Relaxed point defects in MoZr4Ge3 (I4/mcm)

Each is one defect in a periodic cell, named by the atoms that it adds and removes. Nearby atoms may have rearranged, and its site needn't be the most stable one. Unless it was free, the lattice is the bulk crystal's, which may come from another functional.

One Zr vacancy (Ge18Mo6Zr23), relaxed in LDA:
47
Lattice="0 10.4005 0 5.2003 -5.2003 7.8055 20.8011 0 15.611" pbc="T T T"
Zr 2.311 0.86 2.584
Zr 2.916 6.054 2.595
Ge 5.204 5.213 3.922
Ge 3.57 1.612 5.196
Zr 6.025 2.902 5.204
Zr 4.438 7.542 5.329
Mo 5.194 0.028 6.494
Ge 5.243 5.232 6.537
Zr 7.831 -1.072 7.806
Ge 6.849 1.571 7.806
Zr 9.592 2.303 7.806
Zr 7.496 4.308 7.806
Ge 8.815 6.75 7.806
Ge 10.342 -0.03 9.085
Mo 10.437 5.175 9.1
Zr 9.592 -2.302 10.425
Zr 12.682 -0.84 10.39
Zr 11.219 2.292 10.414
Ge 8.785 3.604 10.443
Zr 13.337 4.364 10.389
Ge 12.055 6.812 10.403
Mo 10.41 -5.17 11.699
Mo 15.61 0.03 11.717
Ge 12.054 3.622 12.928
Ge 13.985 -1.596 12.973
Zr 12.712 0.86 13.027
Ge 17.255 1.612 13.014
Zr 14.792 2.898 12.991
Zr 13.316 6.054 13.016
Zr 16.419 7.492 13.002
Mo 15.637 -0.025 14.316
Ge 15.542 5.17 14.331
Ge 17.246 -1.635 15.611
Zr 18.492 0.807 15.611
Zr 16.462 2.901 15.611
Ge 19.216 3.606 15.611
Zr 17.846 6.043 15.611
Zr 19.988 8.103 15.611
Ge 20.843 0.032 16.88
Mo 20.795 5.228 16.923
Zr 20.038 2.342 18.087
Ge 19.171 -3.588 18.221
Zr 21.626 -2.298 18.212
Ge 22.455 3.622 18.294
Ge 20.805 0.013 19.495
Zr 23.082 -0.84 20.832
Zr 23.737 4.364 20.833

One Mo vacancy (Ge18Mo5Zr24), relaxed in LDA:
47
Lattice="0 10.4005 0 5.2003 -5.2003 7.8055 20.8011 0 15.611" pbc="T T T"
Zr 2.293 0.838 2.606
Zr 2.931 6.054 2.621
Mo 5.2 0 3.97
Ge 3.587 1.613 5.234
Zr 6.037 2.918 5.195
Zr 4.364 7.483 5.195
Ge 6.813 8.787 5.234
Mo 5.2 0 6.537
Ge 5.2 5.2 6.507
Zr 6.054 -2.931 7.787
Zr 8.131 -0.854 7.787
Ge 6.778 1.578 7.815
Zr 9.562 2.293 7.802
Zr 7.493 4.362 7.802
Ge 8.803 6.798 7.798
Ge 10.401 0 9.106
Mo 10.401 5.2 9.106
Zr 9.562 -2.293 10.411
Zr 12.67 -0.854 10.426
Zr 11.239 2.293 10.411
Ge 8.803 3.602 10.415
Zr 13.308 4.362 10.411
Ge 11.998 6.798 10.415
Ge 10.401 0 11.706
Ge 13.988 -1.613 12.979
Zr 12.683 0.836 13.017
Ge 17.214 1.613 12.979
Zr 14.764 2.918 13.017
Zr 13.318 6.037 13.001
Zr 16.437 7.483 13.017
Mo 15.601 0 14.243
Ge 15.601 5.2 14.312
Ge 17.199 -1.598 15.604
Zr 18.508 0.838 15.607
Zr 16.439 2.907 15.607
Ge 19.223 3.623 15.62
Zr 17.87 6.054 15.592
Zr 19.947 8.131 15.592
Ge 20.801 0 16.912
Ge 19.223 -3.623 18.204
Zr 21.655 -2.27 18.232
Zr 19.947 2.27 18.232
Ge 22.379 3.623 18.204
Ge 20.801 0 19.512
Mo 20.801 5.2 19.481
Zr 23.084 -0.836 20.807
Zr 23.719 4.364 20.823

One Ge vacancy (Ge17Mo6Zr24), relaxed in LDA:
47
Lattice="0 10.4005 0 5.2003 -5.2003 7.8055 20.8011 0 15.611" pbc="T T T"
Zr 2.285 0.822 2.574
Zr 2.907 6.041 2.614
Ge 5.2 5.2 3.942
Ge 3.584 1.616 5.204
Zr 6.031 2.911 5.22
Zr 4.37 7.49 5.22
Ge 6.817 8.784 5.204
Mo 5.2 0 6.507
Ge 5.2 5.2 6.624
Zr 6.022 -2.915 7.833
Zr 8.107 -0.841 7.793
Ge 6.813 1.614 7.806
Zr 9.56 2.293 7.793
Zr 7.485 4.379 7.833
Ge 8.786 6.813 7.806
Ge 10.401 0 9.106
Mo 10.401 5.2 9.106
Zr 9.56 -2.293 10.42
Zr 12.694 -0.841 10.42
Zr 11.241 2.293 10.42
Ge 8.786 3.587 10.407
Zr 13.316 4.379 10.38
Ge 12.015 6.813 10.407
Mo 10.401 5.2 11.706
Ge 13.985 -1.616 13.009
Zr 12.69 0.831 13.025
Ge 17.217 1.616 13.009
Zr 14.77 2.911 12.993
Zr 13.312 6.031 12.993
Zr 16.431 7.49 12.993
Mo 15.601 0 14.312
Ge 15.601 5.2 14.271
Ge 17.215 -1.613 15.612
Zr 18.516 0.822 15.638
Zr 16.442 2.907 15.598
Ge 19.188 3.586 15.612
Zr 17.894 6.041 15.598
Zr 19.98 8.116 15.638
Mo 20.801 5.2 16.912
Ge 19.188 -3.586 18.212
Zr 21.623 -2.285 18.185
Zr 19.98 2.285 18.185
Ge 22.414 3.586 18.212
Ge 20.801 0 19.395
Mo 20.801 5.2 19.511
Zr 23.09 -0.831 20.798
Zr 23.712 4.37 20.831
